Relaxed structures from a DFT study of interstitial O in InAl7N8 (Cm)

They can include metastable forms and reference structures, such as a clean host or a free molecule. Learned potentials proposed many of the starting structures, and made any amorphous part.

A periodic cell (Al28In4N32O, charge -2), relaxed in r2SCAN:
65
Lattice="-5.0701 6.3149 5.4776 5.0701 6.3149 -5.4776 -5.1002 6.3149 -5.4806" pbc="T T T"
Al -0.1 11.049 -8.214
N -0.789 9.471 -7.453
Al -2.678 9.472 -7.282
Al -2.552 12.648 -7.283
N -0.651 12.634 -7.298
Al -2.672 15.787 -7.337
N -3.316 15.787 -5.598
N 1.936 6.334 -5.457
Al -0.004 6.381 -5.484
In 0.028 9.472 -5.536
N 2.135 9.472 -5.523
In -5.086 12.643 -5.481
Al -0.002 12.56 -5.485
N -2.983 6.279 -5.441
Al -5.081 9.473 -5.374
N -3.145 9.472 -5.404
N -2.981 12.667 -5.441
Al 2.55 7.906 -4.553
N -0.67 7.818 -4.489
Al -2.546 7.873 -4.515
Al -2.547 11.071 -4.515
N -0.672 11.126 -4.489
N -5.815 14.32 -4.484
Al -2.505 14.326 -4.451
N -5.816 17.254 -4.484
N -5.747 7.994 -4.44
N -5.748 10.952 -4.439
N 1.874 7.874 -2.754
Al -0.047 4.728 -2.735
N 1.884 4.765 -2.693
Al -5.127 7.906 -2.695
N -3.211 7.921 -2.704
Al -0.041 7.875 -2.744
Al -5.127 11.04 -2.694
N -3.211 11.024 -2.704
Al -0.042 11.069 -2.744
Al -5.169 14.21 -2.737
N -3.32 4.826 -2.65
N -3.319 14.119 -2.65
Al -2.462 3.159 -1.972
N -0.738 6.315 -1.963
N -0.738 12.63 -1.964
N -5.835 9.472 -1.941
N -0.646 9.472 -1.856
Al -2.63 6.325 -1.822
Al -2.548 9.473 -1.818
Al -7.624 12.61 -1.806
N -5.723 12.626 -1.82
Al -2.631 12.619 -1.822
N -0.454 3.158 -1.676
N -3.132 6.296 0.02
N -3.013 9.473 0.012
Al -0.084 9.472 0
In -10.157 12.615 -0.004
In -5.161 9.472 0.066
Al -2.521 4.723 0.925
N -5.63 7.645 0.959
Al -2.589 7.888 0.96
Al -7.577 10.934 1.026
Al -2.59 11.057 0.96
N -5.632 11.296 0.96
O -6.902 9.473 1.83
N -3.197 4.756 2.724
Al -5.118 7.902 2.741
N -3.186 7.865 2.784

A periodic cell (Al28In4N32O), relaxed in r2SCAN:
65
Lattice="-5.0701 6.3149 5.4776 5.0701 6.3149 -5.4776 -5.1002 6.3149 -5.4806" pbc="T T T"
Al -0.043 11.05 -8.226
N -0.757 9.494 -7.463
Al -2.645 9.475 -7.356
Al -2.519 12.687 -7.414
N -0.596 12.647 -7.328
Al -2.67 15.805 -7.305
N -2.97 12.732 -5.627
N -3.003 6.336 -5.472
N -3.179 9.493 -5.493
In 0.008 9.455 -5.519
N 2.107 9.506 -5.491
In -5.08 12.616 -5.486
Al -0.038 6.336 -5.441
N 1.909 6.392 -5.389
Al -5.119 15.792 -5.434
N -3.184 15.813 -5.448
Al -2.474 11.121 -4.848
N -0.699 7.804 -4.475
Al -2.568 7.915 -4.534
N -5.743 8.023 -4.486
Al 2.544 7.952 -4.526
N -5.79 10.943 -4.46
N -0.664 11.165 -4.509
Al -2.56 14.226 -4.534
N -5.754 14.31 -4.475
N -5.771 17.267 -4.487
O -3.367 11.657 -3.397
N 1.873 7.928 -2.757
N -3.2 4.738 -2.73
Al -0.027 4.768 -2.742
N 1.886 4.772 -2.736
Al -5.114 7.937 -2.737
N -3.195 7.912 -2.719
Al -0.022 7.876 -2.744
Al -5.171 11.057 -2.689
Al -0.053 11.075 -2.739
Al -5.109 14.242 -2.733
N -3.198 14.282 -2.705
N -3.344 10.924 -2.055
N -0.727 6.324 -1.967
N -5.87 9.467 -1.973
N -0.775 12.63 -1.988
Al -2.506 3.193 -1.842
N -0.586 3.174 -1.83
Al -2.613 6.31 -1.838
N -0.568 9.463 -1.815
Al -7.612 12.647 -1.819
N -5.7 12.671 -1.81
Al -2.653 12.686 -1.771
Al -2.45 9.338 -1.717
Al -0.04 3.183 0.025
Al -5.102 6.345 0.006
N -3.161 6.326 0.015
In -5.078 9.489 -0.042
In -0.013 12.638 -0.034
N -2.969 9.439 0.08
Al -7.629 11.073 0.943
Al -2.55 11.071 0.936
Al -2.557 4.753 0.953
N -5.753 7.796 0.992
Al -2.538 7.871 0.985
N -5.748 11.174 0.992
Al -5.123 7.881 2.738
N -3.208 4.778 2.761
N -3.207 7.87 2.769

A periodic cell (Al28In4N32O, charge +2), relaxed in r2SCAN:
65
Lattice="-5.0701 6.3149 5.4776 5.0701 6.3149 -5.4776 -5.1002 6.3149 -5.4806" pbc="T T T"
Al 0.018 11.026 -8.145
N -0.732 9.463 -7.43
Al -2.617 9.432 -7.274
Al -2.506 12.624 -7.289
N -0.592 12.626 -7.297
Al -2.619 15.82 -7.274
N -2.958 6.31 -5.475
In 5.036 6.31 -5.469
In 0.011 9.445 -5.477
Al -5.086 9.5 -5.471
N -3.166 9.467 -5.459
N 2.121 9.451 -5.456
In -5.086 12.626 -5.487
N -2.978 12.626 -5.469
Al -5.087 15.752 -5.473
N -3.167 15.785 -5.459
Al -0.036 12.625 -5.448
N 2.372 6.309 -4.955
Al -2.541 11.029 -4.571
Al -2.541 14.223 -4.57
N -0.709 7.784 -4.459
Al -2.597 7.92 -4.489
N -5.773 10.937 -4.489
N -0.668 11.149 -4.476
N -5.774 14.316 -4.489
N -5.634 8.05 -4.427
N -5.64 17.201 -4.426
Al 2.693 8.086 -4.346
Al -5.129 11.022 -2.752
N -3.204 11.005 -2.771
Al -5.129 14.23 -2.753
N -3.204 14.248 -2.774
N -3.164 4.71 -2.674
N 1.896 4.725 -2.658
Al -0.027 4.751 -2.722
Al -5.051 7.911 -2.668
N -3.164 7.912 -2.675
Al -0.027 7.871 -2.723
N 1.896 7.894 -2.659
Al -0.028 11.047 -2.734
Al -2.608 12.627 -2.1
N -0.701 6.311 -1.959
N -5.805 9.474 -1.953
N -0.749 12.626 -1.964
Al -7.666 12.626 -1.885
N -5.765 12.626 -1.901
Al -2.489 3.143 -1.819
N -0.579 3.15 -1.818
Al -2.583 6.311 -1.811
Al -2.49 9.478 -1.818
N -0.579 9.472 -1.819
O -3.622 12.641 -0.488
N -3.164 6.31 0.022
In -5.06 9.488 -0.001
N -2.952 9.483 0.02
Al -5.511 12.626 -0.042
Al -2.547 4.755 0.942
Al -2.548 7.866 0.942
N -5.739 7.786 1.001
Al -7.664 11.017 0.99
N -5.775 11.152 1.018
Al -2.384 10.847 1.132
N -3.197 4.74 2.749
Al -5.098 7.89 2.744
N -3.198 7.882 2.749

A periodic cell (Al28In4N32O, charge +2, atomic moments summing to 1.5 μB), relaxed in r2SCAN:
65
Lattice="-5.0701 6.3149 5.4776 5.0701 6.3149 -5.4776 -5.1002 6.3149 -5.4806" pbc="T T T"
Al 0.018 11.026 -8.144
N -0.736 9.462 -7.431
Al -2.622 9.431 -7.269
Al -2.507 12.626 -7.286
N -0.591 12.626 -7.297
Al -2.622 15.821 -7.269
N -2.938 6.311 -5.477
In 0.012 9.446 -5.48
Al -5.084 9.493 -5.483
N -3.166 9.46 -5.454
N 2.122 9.455 -5.458
In -5.078 12.626 -5.494
N -2.978 12.626 -5.466
Al -5.084 15.759 -5.482
N -3.166 15.792 -5.454
Al -0.033 12.625 -5.448
N 2.348 6.31 -4.961
Al -2.54 11.026 -4.567
Al -2.541 14.225 -4.567
N -0.703 7.786 -4.457
Al -2.586 7.918 -4.486
N -5.773 10.93 -4.49
N -0.669 11.151 -4.477
N -5.774 14.322 -4.489
N -5.65 8.041 -4.43
N -5.65 17.211 -4.429
Al 2.678 8.102 -4.333
N -3.203 11 -2.775
N -3.203 14.251 -2.776
N -3.165 4.712 -2.677
N 1.902 4.723 -2.652
Al -0.019 4.751 -2.723
Al -5.053 7.91 -2.666
N -3.166 7.909 -2.676
Al -0.019 7.871 -2.723
N 1.902 7.9 -2.652
Al -5.125 11.023 -2.748
Al -0.032 11.051 -2.732
Al -5.124 14.229 -2.748
Al -2.619 12.626 -2.098
N -0.699 6.311 -1.96
N -5.806 9.474 -1.954
Al -7.66 12.625 -1.888
N -5.77 12.626 -1.917
N -0.757 12.626 -1.949
Al -2.49 3.143 -1.822
N -0.582 3.15 -1.821
Al -2.58 6.31 -1.813
Al -2.49 9.478 -1.822
N -0.581 9.472 -1.821
O -3.64 12.632 -0.492
Al -5.522 12.626 -0.051
N -3.158 6.311 0.023
In -5.059 9.49 -0.002
N -2.949 9.481 0.019
In -10.156 12.625 -0.004
Al -2.552 4.755 0.947
Al -2.552 7.867 0.948
N -5.739 7.786 1
Al -7.656 11.02 0.991
N -5.772 11.151 1.02
Al -2.392 10.834 1.145
Al -5.102 7.885 2.745
N -3.202 4.741 2.751
N -3.201 7.881 2.751

A periodic cell (Al28In4N32O, charge -1, atomic moments summing to 0.8 μB), relaxed in r2SCAN:
65
Lattice="-5.0701 6.3149 5.4776 5.0701 6.3149 -5.4776 -5.1002 6.3149 -5.4806" pbc="T T T"
Al -0.031 11.046 -8.24
N -0.754 9.495 -7.469
Al -2.497 12.694 -7.471
Al -2.643 9.482 -7.351
N -0.574 12.646 -7.36
Al -2.652 15.804 -7.319
N -2.929 12.779 -5.723
N -3.017 6.34 -5.458
N -3.179 9.523 -5.478
In -0.018 9.474 -5.513
N 2.085 9.514 -5.493
In -5.032 12.602 -5.476
Al -0.055 12.664 -5.478
N -3.186 15.824 -5.461
Al -0.027 6.338 -5.449
N 1.911 6.397 -5.397
Al -5.118 15.776 -5.43
Al -2.536 11.196 -4.802
Al 2.54 7.952 -4.558
N -0.701 7.807 -4.476
Al -2.57 7.927 -4.526
N -5.742 8.021 -4.502
N -5.8 10.935 -4.467
N -0.703 11.177 -4.503
Al -2.562 14.228 -4.549
N -5.734 14.286 -4.466
N -5.764 17.264 -4.499
O -3.501 11.895 -3.518
N 1.892 4.772 -2.752
Al -5.106 7.945 -2.751
N 1.877 7.938 -2.79
N -3.188 4.739 -2.733
Al -0.019 4.767 -2.75
N -3.185 7.904 -2.705
Al -0.017 7.872 -2.747
Al -5.037 11.078 -2.708
Al -0.067 11.069 -2.741
Al -5.085 14.234 -2.726
N -3.185 14.321 -2.704
N -0.721 6.32 -1.965
N -5.862 9.474 -1.998
N -0.802 12.618 -2.004
Al -2.722 12.593 -1.864
Al -2.503 3.194 -1.835
N -0.581 3.177 -1.83
Al -2.608 6.302 -1.828
N -0.572 9.449 -1.808
N -3.401 10.816 -1.753
Al -7.601 12.633 -1.8
N -5.702 12.675 -1.802
Al -2.449 9.3 -1.644
In -5.046 9.497 -0.07
In -0.035 12.637 -0.058
Al -0.039 3.19 0.025
N -3.171 6.306 0.025
N -2.944 9.36 0.18
Al -7.622 11.072 0.939
Al -2.55 11.055 0.911
Al -2.552 4.743 0.961
N -5.749 7.807 0.987
Al -2.52 7.814 1.036
N -5.741 11.171 0.985
Al -5.133 7.873 2.738
N -3.22 4.776 2.765
N -3.21 7.852 2.807

A periodic cell (Al28In4N32O, charge +1, atomic moments summing to 0.7 μB), relaxed in r2SCAN:
65
Lattice="-5.0701 6.3149 5.4776 5.0701 6.3149 -5.4776 -5.1002 6.3149 -5.4806" pbc="T T T"
In -0.028 12.626 -10.952
Al 0.012 11.021 -8.153
N -0.734 9.458 -7.428
Al -2.621 9.434 -7.271
Al -2.507 12.626 -7.287
N -0.589 12.625 -7.295
Al -2.621 15.818 -7.271
In 0.014 9.443 -5.476
Al -5.09 9.49 -5.458
N -3.162 9.46 -5.454
N 2.125 9.451 -5.458
In -5.077 12.626 -5.486
N -2.968 12.626 -5.467
Al -5.09 15.761 -5.458
N -3.162 15.792 -5.454
Al -0.035 12.626 -5.442
N 2.325 6.31 -4.953
Al -2.534 11.027 -4.571
Al -2.534 14.225 -4.571
N -0.702 7.788 -4.452
Al -2.584 7.913 -4.49
N -5.768 10.936 -4.494
N -0.663 11.148 -4.477
N -5.769 14.316 -4.494
N -5.639 8.034 -4.433
N -5.639 17.217 -4.433
Al 2.687 8.076 -4.348
Al -5.132 11.024 -2.756
N -3.204 10.999 -2.781
Al -5.132 14.227 -2.756
N -3.204 14.253 -2.783
N -3.166 4.713 -2.676
N 1.906 4.719 -2.654
Al -0.017 4.75 -2.72
Al -5.059 7.914 -2.676
N -3.167 7.909 -2.675
Al -0.017 7.872 -2.72
N 1.906 7.903 -2.654
Al -0.037 11.052 -2.73
Al -2.634 12.626 -2.086
N -0.699 6.311 -1.959
N -5.804 9.478 -1.951
Al -7.664 12.626 -1.886
N -5.778 12.626 -1.918
N -0.767 12.626 -1.949
Al -2.491 3.142 -1.822
N -0.582 3.149 -1.814
Al -2.58 6.311 -1.81
Al -2.491 9.479 -1.822
N -0.582 9.473 -1.814
O -3.668 12.632 -0.509
N -3.158 6.311 0.026
In -5.056 9.493 0.001
N -2.946 9.485 0.019
N -8.008 12.626 -0.001
Al -5.515 12.627 -0.047
Al -2.54 4.749 0.942
Al -2.54 7.873 0.943
N -5.733 7.788 1
Al -7.653 11.024 0.987
N -5.771 11.15 1.025
Al -2.383 10.859 1.129
N -3.204 4.741 2.748
Al -5.107 7.884 2.747
N -3.204 7.881 2.748

A periodic cell (Al28In4N32O, charge +2), relaxed in r2SCAN:
65
Lattice="-5.0701 6.3149 5.4776 5.0701 6.3149 -5.4776 -5.1002 6.3149 -5.4806" pbc="T T T"
Al -0.029 11.034 -8.195
Al -2.602 9.46 -7.569
N -0.742 9.462 -7.429
Al 2.512 9.459 -7.335
Al -2.495 12.612 -7.28
N -0.588 12.612 -7.281
Al -2.585 15.775 -7.27
N -3.586 9.502 -5.94
In -5.067 6.329 -5.462
Al 0.002 6.284 -5.451
In -0.005 9.459 -5.471
N 2.14 9.463 -5.455
In -5.067 12.596 -5.464
N -2.955 6.326 -5.436
N 1.929 6.318 -5.43
N -2.956 12.594 -5.438
Al -5.106 15.776 -5.431
N -3.164 15.776 -5.436
O -2.639 9.457 -4.945
Al 2.505 7.865 -4.474
Al -2.554 14.215 -4.516
N -5.746 14.301 -4.462
N -5.742 17.255 -4.463
N -0.564 7.741 -4.411
N -5.772 7.994 -4.435
N -5.789 10.947 -4.423
N -0.571 11.18 -4.411
Al -2.396 7.673 -4.308
Al -2.405 11.242 -4.309
N 1.886 4.78 -2.757
N -3.199 4.715 -2.71
Al -0.04 4.748 -2.731
Al -5.095 7.901 -2.696
Al 0.037 7.865 -2.652
N 1.93 7.864 -2.662
Al -5.096 11.024 -2.694
Al 0.037 11.06 -2.651
Al -5.1 14.203 -2.716
N -3.2 14.205 -2.711
N -3.174 7.872 -2.638
N -3.175 11.05 -2.637
N -0.668 3.147 -1.885
N -0.713 6.299 -1.931
N -5.773 9.461 -1.935
N -0.712 12.626 -1.931
Al -2.601 6.264 -1.77
Al -2.484 9.46 -1.79
N -0.566 9.464 -1.796
Al -7.564 12.627 -1.8
N -5.656 12.626 -1.799
Al -2.601 12.655 -1.771
Al -0.371 3.164 -0.009
Al -5.072 6.324 0.023
N -3.148 6.291 0.046
In -5.057 9.457 0.014
N -2.952 9.463 0.03
Al -2.517 7.861 0.927
Al -2.513 11.061 0.925
Al -2.568 4.748 1.008
N -5.746 7.763 1.008
Al -7.623 11.019 0.962
N -5.745 11.158 1.006
N -3.182 7.826 2.721
Al -5.106 7.862 2.748
N -3.143 4.744 2.821

A periodic cell (Al28In4N32O), relaxed in r2SCAN:
65
Lattice="-5.0701 6.3149 5.4776 5.0701 6.3149 -5.4776 -5.1002 6.3149 -5.4806" pbc="T T T"
Al -0.096 10.993 -8.207
N -0.832 9.445 -7.433
Al 2.446 9.448 -7.354
Al -2.539 12.586 -7.287
N -0.623 12.565 -7.272
Al -2.618 15.761 -7.287
Al -2.806 9.432 -7.231
N -3.007 6.323 -5.463
Al -0.029 6.328 -5.469
In -0.044 9.447 -5.497
N 2.119 9.439 -5.496
N -2.998 12.573 -5.456
Al -0.025 12.566 -5.456
N 1.916 6.305 -5.442
N -3.186 15.761 -5.448
N -3.029 9.446 -5.247
Al -4.944 9.43 -5.025
Al -2.493 7.837 -4.451
Al 2.526 7.873 -4.497
Al -2.577 14.169 -4.538
N -5.76 14.281 -4.493
N -5.768 17.24 -4.485
N -0.624 7.754 -4.434
N -5.775 7.945 -4.351
N -5.764 10.931 -4.381
Al -2.49 11.054 -4.449
N -0.623 11.136 -4.433
Al -0.043 4.829 -2.86
N -3.248 4.708 -2.738
N 1.853 4.744 -2.727
N -3.197 7.868 -2.664
Al -0.013 7.866 -2.691
N 1.892 7.851 -2.681
N -3.198 11.022 -2.666
Al -0.014 11.044 -2.691
Al -5.168 14.214 -2.734
N -3.252 14.189 -2.733
Al -5.115 7.844 -2.631
Al -5.115 11.045 -2.643
N -0.777 3.17 -2.338
N -0.742 6.288 -1.96
N -0.741 12.628 -1.96
N -5.797 9.448 -1.932
Al -2.627 6.267 -1.81
Al -2.519 9.448 -1.798
N -0.599 9.453 -1.804
Al -7.61 12.615 -1.819
N -5.695 12.638 -1.806
Al -2.627 12.626 -1.813
O 0.247 2.967 -1.28
In -0.011 0.018 -0.003
In 0 6.25 -0.004
N -3.149 6.264 0.033
In -5.093 9.447 0.033
N -2.982 9.445 0.026
Al -0.035 9.448 0.038
N -5.77 7.704 0.931
Al -2.529 7.859 0.945
Al -7.659 11.041 0.929
N -5.785 11.193 0.912
Al -2.541 4.693 0.972
Al -2.54 11.025 0.957
Al -5.096 7.796 2.649
N -3.187 7.815 2.72
N -3.176 4.72 2.787

A periodic cell (Al28In4N32O), relaxed in r2SCAN:
65
Lattice="-5.0701 6.3149 5.4776 5.0701 6.3149 -5.4776 -5.1002 6.3149 -5.4806" pbc="T T T"
Al 0.05 10.993 -8.155
N -0.715 9.439 -7.417
Al -2.605 9.424 -7.252
Al -2.485 12.606 -7.326
N -0.569 12.602 -7.307
Al -2.592 15.78 -7.313
N 1.641 6.811 -5.629
N -2.985 6.303 -5.467
Al -0.205 6.362 -5.471
Al -5.117 9.456 -5.45
In 0.016 9.466 -5.464
N 2.122 9.553 -5.488
In -5.045 12.59 -5.5
N -2.94 12.61 -5.493
Al -5.033 15.711 -5.455
N -3.109 15.761 -5.479
N -3.178 9.463 -5.434
Al -0.019 12.616 -5.446
Al -2.501 14.196 -4.558
Al -2.59 7.892 -4.504
N -5.755 7.98 -4.478
Al 2.543 8.026 -4.509
N -5.735 10.925 -4.47
Al -2.536 11.04 -4.516
N -0.663 11.155 -4.464
N -5.726 14.264 -4.481
N -0.731 7.819 -4.444
N -5.583 17.119 -4.408
N -3.16 14.247 -2.784
N -3.129 4.713 -2.707
Al 0.005 4.742 -2.744
N 1.933 4.699 -2.696
Al -5.09 7.892 -2.728
N -3.184 7.902 -2.696
Al -0.011 7.872 -2.732
N 1.914 7.868 -2.72
Al -5.096 11.029 -2.727
N -3.18 11.037 -2.7
Al -0.007 11.065 -2.725
Al -5.081 14.202 -2.737
N -0.684 6.304 -1.971
N -5.779 9.459 -1.97
N -0.681 12.646 -1.991
N -5.718 12.615 -1.854
Al -2.581 12.663 -1.863
N -0.555 3.149 -1.827
Al -2.473 3.15 -1.838
Al -2.575 6.306 -1.825
Al -2.478 9.464 -1.805
N -0.557 9.465 -1.806
Al -7.617 12.611 -1.832
N -3.14 6.284 0.019
N -2.932 9.338 0.024
In -5.033 9.477 -0.019
O -2.452 12.006 -0.023
In -0.044 12.556 0.004
Al -7.615 11.033 0.949
Al -2.51 4.756 0.956
N -5.7 7.782 0.989
Al -2.504 7.798 0.958
N -5.717 11.163 0.991
Al -2.334 10.699 1.12
Al -5.06 7.876 2.736
N -3.165 4.736 2.757
N -3.152 7.863 2.763

A periodic cell (Al56In8N64O, charge -2), relaxed in r2SCAN:
129
Lattice="-10.1702 -6.3149 -0.003 10.1702 -6.3149 0.003 0.0301 -6.3149 10.9582" pbc="T T T"
N -2.963 -9.473 -0.002
Al -0.025 -9.472 0.034
N 1.93 -9.472 0.022
In -10.122 -6.341 0.01
N -8.02 -6.349 0.021
N -3.114 -6.284 0
In 0.049 -6.288 0.013
N 2.151 -6.282 0.024
N 7.057 -6.346 0.002
Al -0.038 -3.157 0.01
In -5.114 -9.472 0.055
Al -2.55 -11.058 0.944
Al -2.55 -7.887 0.945
Al 2.55 -11.072 0.954
N -0.659 -10.948 1.002
Al -7.552 -8.015 1.031
N -0.659 -7.996 1.002
Al 2.551 -7.873 0.955
Al 7.638 -7.901 0.954
N 4.431 -7.806 1.008
N -5.61 -7.655 0.951
N 4.562 -4.975 0.954
N -5.74 -4.823 1.004
Al -2.532 -4.729 0.951
N -0.678 -4.616 1.015
Al 2.619 -4.616 1.034
N -0.678 -1.698 1.016
O 3.27 -3.158 1.844
Al -5.106 -7.91 2.73
Al -5.105 -4.763 2.747
Al 5.064 -4.721 2.733
N -3.169 -11.072 2.759
Al -0.023 -11.032 2.752
N 1.899 -11.014 2.764
N -3.168 -7.873 2.759
Al -0.023 -7.912 2.752
N 1.899 -7.931 2.764
Al 5.066 -7.867 2.751
N 6.979 -7.873 2.764
Al 10.131 -7.892 2.769
N -8.372 -7.796 2.832
N -3.191 -4.757 2.761
N 1.798 -4.834 2.835
Al -0.04 -4.737 2.766
Al -7.522 -9.472 3.51
N -0.721 -9.472 3.52
N -5.807 -6.321 3.513
N 4.363 -6.309 3.516
N -0.744 -3.157 3.521
Al 2.588 -9.473 3.649
Al -2.509 -12.618 3.653
N -0.612 -12.606 3.678
Al 2.465 -12.611 3.66
Al -2.625 -9.473 3.656
N 4.512 -9.472 3.668
Al 7.556 -9.472 3.653
Al -2.51 -6.327 3.653
N -0.612 -6.338 3.677
Al 2.465 -6.334 3.661
N -5.507 -9.472 3.794
In -10.101 -9.472 5.437
N -8.003 -9.473 5.446
N -2.958 -12.632 5.491
Al -0.001 -12.633 5.509
N 1.949 -12.618 5.521
N -3.088 -9.472 5.543
In 0.018 -9.472 5.469
N 2.136 -9.473 5.485
Al 5.075 -9.472 5.518
N 7.022 -9.472 5.509
In -5.071 -6.323 5.461
N -2.958 -6.313 5.491
Al -0.002 -6.311 5.509
N 1.949 -6.327 5.521
In 5.099 -6.307 5.464
Al -5.041 -9.473 5.567
Al -2.513 -14.211 6.429
Al 2.578 -14.22 6.416
Al -2.502 -11.059 6.439
Al 2.571 -11.051 6.435
Al -7.593 -11.04 6.413
Al 7.657 -11.048 6.432
Al -2.502 -7.886 6.439
Al 2.571 -7.894 6.435
N -0.634 -14.107 6.485
N -0.629 -11.171 6.493
N -5.714 -10.945 6.506
N 4.452 -10.94 6.497
N -5.715 -8 6.506
N 4.452 -8.005 6.497
N -0.628 -7.773 6.493
N -0.634 -4.837 6.484
N -3.147 -14.224 8.239
Al 0.025 -14.192 8.229
N 1.937 -14.191 8.239
N -8.233 -11.069 8.236
Al 0.024 -11.067 8.233
N 1.935 -11.076 8.223
Al -5.068 -11.038 8.23
N -3.154 -11.039 8.239
Al 5.102 -11.031 8.246
N 7.024 -11.036 8.243
Al -5.068 -7.907 8.23
N -3.154 -7.907 8.239
Al 0.024 -7.878 8.233
N 1.935 -7.87 8.223
Al 5.102 -7.914 8.246
Al 0.025 -4.753 8.229
N -0.665 -12.631 9.003
N -5.768 -9.472 8.99
N 4.402 -9.473 9.013
N -0.665 -6.314 9.002
Al -2.473 -15.787 9.139
N -0.548 -15.787 9.134
Al 2.509 -15.787 9.13
Al -7.55 -12.641 9.147
N -5.627 -12.617 9.121
Al -2.549 -12.626 9.125
N 4.544 -12.643 9.124
Al 7.621 -12.634 9.128
Al -2.48 -9.473 9.121
N -0.586 -9.473 9.108
Al 2.497 -9.473 9.114
Al 2.62 -12.619 9.15
N 1.849 -9.473 10.843
In -5.047 -9.473 10.944
Al 5.146 -12.694 10.955
Al -5.025 -12.566 10.952
N -2.94 -9.473 10.954

A periodic cell (Al56In8N64O), relaxed in r2SCAN:
129
Lattice="-10.1702 -6.3149 -0.003 10.1702 -6.3149 0.003 0.0301 -6.3149 10.9582" pbc="T T T"
In 5.063 -9.475 0.003
N -8.044 -6.305 0.018
Al -5.087 -6.33 0.04
N -3.138 -6.332 0.023
N 2.127 -6.325 0.028
Al 5.081 -6.303 0.043
N 7.029 -6.301 0.027
N -2.981 -3.158 0.015
Al -0.027 -3.154 0.04
N 1.926 -3.157 0.03
N 2.089 -9.477 0.227
Al 0.179 -9.489 0.442
Al 2.623 -11.093 1.03
Al -2.518 -11.045 0.962
Al -7.617 -7.896 0.955
Al -2.515 -7.905 0.955
Al 2.621 -7.858 1.026
Al 7.636 -7.892 0.954
N -5.735 -7.793 1.014
N 4.484 -7.759 1.039
N -5.684 -4.875 1.037
N 4.435 -4.839 1.018
Al -2.535 -4.738 0.951
Al 2.554 -4.732 0.96
N -0.652 -4.637 1.002
N -0.652 -1.675 1.003
N -0.649 -10.974 1.117
N -0.64 -7.986 1.085
Al -0.006 -4.717 2.75
Al -0.007 -1.597 2.75
N -3.174 -11.058 2.763
Al 0.009 -11.064 2.836
N 1.924 -11.05 2.815
N -8.259 -7.907 2.763
Al -5.084 -7.882 2.757
N -3.169 -7.887 2.759
Al 0.008 -7.886 2.822
N 1.921 -7.901 2.809
Al 5.104 -7.871 2.778
N 7.011 -7.873 2.771
Al -5.065 -4.762 2.777
N -3.159 -4.758 2.767
N 1.912 -4.721 2.767
Al 5.083 -4.748 2.762
N -0.692 -9.471 3.548
N -5.782 -6.324 3.53
N 4.386 -6.308 3.529
N -0.703 -3.158 3.51
Al -2.496 -12.623 3.653
N -0.577 -12.642 3.672
Al 2.504 -12.645 3.68
Al -7.579 -9.471 3.65
N -5.658 -9.471 3.667
Al -2.589 -9.472 3.664
Al 2.602 -9.474 3.682
N 4.522 -9.473 3.672
Al 7.585 -9.473 3.652
Al -2.494 -6.321 3.652
N -0.575 -6.306 3.667
Al 2.502 -6.305 3.672
In -5.076 -12.624 5.486
N -2.972 -12.608 5.476
Al -0.006 -12.6 5.489
N 1.943 -12.633 5.52
In 5.096 -12.639 5.495
N -8.045 -9.472 5.479
Al -5.095 -9.47 5.517
N -3.144 -9.468 5.513
In 0.021 -9.467 5.506
N 2.127 -9.474 5.507
Al 5.069 -9.474 5.524
N 7.021 -9.473 5.5
N -2.969 -6.331 5.476
Al -0.001 -6.338 5.492
N 1.947 -6.319 5.509
In 0.012 -3.159 5.472
Al -2.544 -14.191 6.402
Al 2.558 -14.221 6.446
N -0.674 -14.053 6.389
Al 2.551 -11.052 6.449
Al 7.637 -11.066 6.413
Al -7.601 -11.047 6.426
Al -2.537 -11.048 6.444
Al -2.535 -7.891 6.445
Al 2.552 -7.894 6.446
N -0.661 -4.889 6.407
N -0.654 -11.159 6.503
N -5.729 -10.929 6.496
N 4.425 -10.941 6.494
N -5.739 -8.015 6.505
N 4.426 -8.005 6.493
N -0.653 -7.778 6.504
Al -0.009 -14.089 8.096
Al 0.011 -4.803 8.128
N -3.201 -14.202 8.209
N 1.887 -14.179 8.238
N -8.248 -11.102 8.202
Al -0.004 -11.053 8.245
N 6.964 -11.055 8.215
Al 5.063 -11.047 8.233
Al -0.004 -7.867 8.246
Al 5.066 -7.899 8.231
Al 5.057 -14.243 8.259
N 1.913 -11.071 8.26
Al -5.114 -11.017 8.251
N -3.186 -11.021 8.252
N -3.186 -7.917 8.253
N 1.914 -7.877 8.258
N -0.74 -15.746 8.614
N -0.71 -12.624 8.997
N -5.862 -9.474 9.02
N 4.393 -9.472 9.008
N -0.708 -6.29 8.997
Al -2.584 -15.786 9.064
Al -7.566 -12.623 9.135
Al -2.601 -12.625 9.122
Al 2.597 -12.641 9.147
Al 7.572 -12.627 9.128
Al -2.49 -9.469 9.145
N -0.565 -9.463 9.149
Al 2.501 -9.472 9.14
Al 2.346 -15.804 9.207
N -5.648 -12.629 9.154
N 4.514 -12.633 9.158
O 0.282 -15.962 9.671
In 0.045 -18.91 10.947
N -2.886 -15.791 10.924
In 0.047 -12.655 10.944
In -5.024 -15.789 10.954
